Relaxed point defects in TlBiS2 (R-3m)

Each is one defect in a periodic cell, named by the atoms that it adds and removes. Nearby atoms may have rearranged, and its site needn't be the most stable one. Unless it was free, the lattice is the bulk crystal's, which may come from another functional.

One Bi vacancy (Bi15S32Tl16), relaxed in r2SCAN+rVV10:
63
Lattice="8.1904 -4.7287 -7.3661 0 9.4575 -7.3661 0 0 22.0983" pbc="T T T"
S 6.119 5.915 -12.667
Tl 4.293 2.464 -7.38
Tl 2.099 5.867 -7.366
Tl 6.235 5.815 -7.256
S 8.179 0 -5.269
S 2.055 3.475 -5.295
S 0.021 7.079 -5.332
S 6.807 3.521 -4.545
Bi 6.042 1.009 -3.683
Bi 4.221 4.794 -3.534
S 7.835 2.927 -2.822
S 0.01 9.416 -2.177
S 4.1 2.355 -2.098
S 2.118 5.9 -2.124
S 6.174 -1.306 -2.004
Tl 6.178 3.597 -0.112
Tl 0.006 0.012 0
Tl 4.123 0.001 0.03
Tl 8.176 0.222 0.013
Tl 2.045 3.543 0
Tl 0.025 7.15 0.111
S 8.154 -2.032 1.885
S 4.157 -2.38 2.086
S 2.07 1.192 2.113
S 4.049 4.785 2.123
S 6.106 1.243 2.181
S 8.147 4.718 2.176
Bi 2.04 6.054 3.534
Bi 6.206 -1.2 3.63
Bi 2.087 -1.172 3.661
Bi 0.028 2.355 3.731
Bi 4.059 2.379 3.754
Bi 8.174 2.371 3.757
S 4.045 0.034 5.248
S 6.026 -3.459 5.339
S 1.98 3.518 5.294
S 6.118 3.559 5.331
Tl 1.917 8.308 7.256
Tl 4.138 -2.289 7.366
Tl 6.121 1.146 7.366
Tl 1.97 1.194 7.426
Tl 4.03 4.752 7.365
S 2.181 -1.239 9.393
S 4.063 2.36 9.438
S 6.195 -1.208 9.484
S 2.036 5.93 9.552
Bi 2.014 3.49 11.049
Bi 6.155 3.537 10.974
Bi 4.058 7.03 11.049
Bi 6.131 -3.506 11.071
Bi 4.046 0.047 11.102
S 4.116 4.73 12.546
S 4.049 -2.318 12.646
S 8.186 -2.339 12.618
S 6.212 1.182 12.55
S 0.011 4.699 12.66
S 2.061 8.258 12.667
S 2.352 1.318 12.846
Tl 6.128 -1.157 14.701
Tl 0.047 2.304 14.672
S 3.971 -0.035 16.736
Bi 0.029 4.705 18.343
Bi 2.024 1.203 18.366
